Relaxed structures: P63/mmc Lu(10-10) on P-6m2 WC(11-20)

3 cells of Lu(10-10) on 4 of WC(11-20), with [0001] along [0001]; the film is strained by +3.8% and −4.2% in the plane and +0.6% along its normal. The learned potential PET-MAD placed the film on the substrate, for up to three pairs of terminations. DFT then relaxed up to 6 Å on each side of the interface, with the rest of the substrate held and the rest of the film rigid, and the same atoms of each slab alone.

The interface (C32Lu24W32), relaxed in r2SCAN+rVV10:
88
Lattice="5.6658 0 0 0 10.0629 0 0 0 34.56" pbc="T T F"
W 0 2.423 6.522
W 2.833 2.423 6.522
W 0 7.454 6.522
W 2.833 7.454 6.522
C 1.417 0.961 6.555
C 4.25 0.961 6.555
C 1.417 5.992 6.555
C 4.25 5.992 6.555
W 0.001 0.006 7.819
W 2.834 0.006 7.819
W 0.001 5.038 7.819
W 2.834 5.038 7.819
C 1.415 3.365 7.85
C 4.248 3.365 7.85
C 1.415 8.396 7.85
C 4.248 8.396 7.85
C 1.415 0.836 9.32
C 4.248 0.836 9.32
W 0 2.526 9.32
W 2.833 2.526 9.32
C 1.415 5.867 9.32
C 4.248 5.867 9.32
W 0 7.557 9.32
W 2.833 7.557 9.32
W 0.001 0 10.765
W 2.834 0 10.765
C 1.414 3.351 10.769
C 4.247 3.351 10.769
W 0.001 5.031 10.765
W 2.834 5.031 10.765
C 1.414 8.382 10.769
C 4.247 8.382 10.769
C 1.417 0.843 12.209
C 4.249 0.839 12.213
W 2.832 2.517 12.224
W 5.665 2.516 12.224
C 1.415 5.874 12.213
C 4.249 5.877 12.21
W -0.001 7.548 12.228
W 2.832 7.548 12.227
W 0.001 0.005 13.658
W 2.833 0.006 13.657
C 1.415 3.357 13.664
C 4.247 3.355 13.684
W 2.832 5.041 13.66
W 5.663 5.042 13.662
C 1.416 8.381 13.693
C 4.25 8.383 13.669
C 1.411 0.85 15.115
C 4.255 0.864 15.111
C 1.413 5.875 15.129
C 4.245 5.89 15.122
W 0.006 2.524 15.155
W 2.824 2.526 15.153
W 0.004 7.55 15.177
W 2.828 7.546 15.174
C 4.249 8.56 16.332
C 1.408 3.465 16.404
C 4.241 3.464 16.518
W 2.819 4.983 16.503
W 5.659 4.982 16.497
W 0.004 10.019 16.496
W 2.834 10.024 16.475
C 1.437 8.441 16.684
Lu 4.244 1.827 18.137
Lu 4.214 7.64 18.275
Lu 1.38 6.708 18.426
Lu 1.387 2.92 18.633
Lu 4.16 4.723 19.119
Lu 1.603 9.764 19.172
Lu 4.704 9.668 21.079
Lu 4.859 2.807 21.318
Lu 4.951 6.431 21.392
Lu 2.037 4.592 22.022
Lu 2.04 7.976 22.037
Lu 1.954 1.238 22.157
Lu 4.778 1.285 24.14
Lu 4.778 4.639 24.14
Lu 4.778 7.993 24.14
Lu 1.951 2.962 25.19
Lu 1.951 6.316 25.19
Lu 1.951 9.671 25.19
Lu 4.78 2.961 27.059
Lu 4.78 6.315 27.059
Lu 4.78 9.67 27.059
Lu 1.949 1.286 28.069
Lu 1.949 4.64 28.069
Lu 1.949 7.994 28.069

The strained slab of P63/mmc Lu(10-10) alone (Lu24), relaxed in r2SCAN+rVV10:
24
Lattice="5.6658 0 0 0 10.0629 0 0 0 23.04" pbc="T T F"
Lu 4.861 1.228 6.506
Lu 4.861 4.582 6.506
Lu 4.861 7.936 6.506
Lu 2.028 2.905 7.552
Lu 2.028 6.259 7.552
Lu 2.028 9.613 7.552
Lu 4.861 2.905 9.406
Lu 4.861 6.259 9.406
Lu 4.861 9.613 9.406
Lu 2.028 1.228 10.511
Lu 2.028 4.582 10.511
Lu 2.028 7.936 10.511
Lu 4.861 1.227 12.493
Lu 4.861 4.582 12.493
Lu 4.861 7.936 12.493
Lu 2.034 2.905 13.542
Lu 2.034 6.259 13.542
Lu 2.034 9.613 13.542
Lu 4.863 2.904 15.411
Lu 4.863 6.258 15.411
Lu 4.863 9.612 15.411
Lu 2.033 1.228 16.421
Lu 2.033 4.583 16.421
Lu 2.033 7.937 16.421
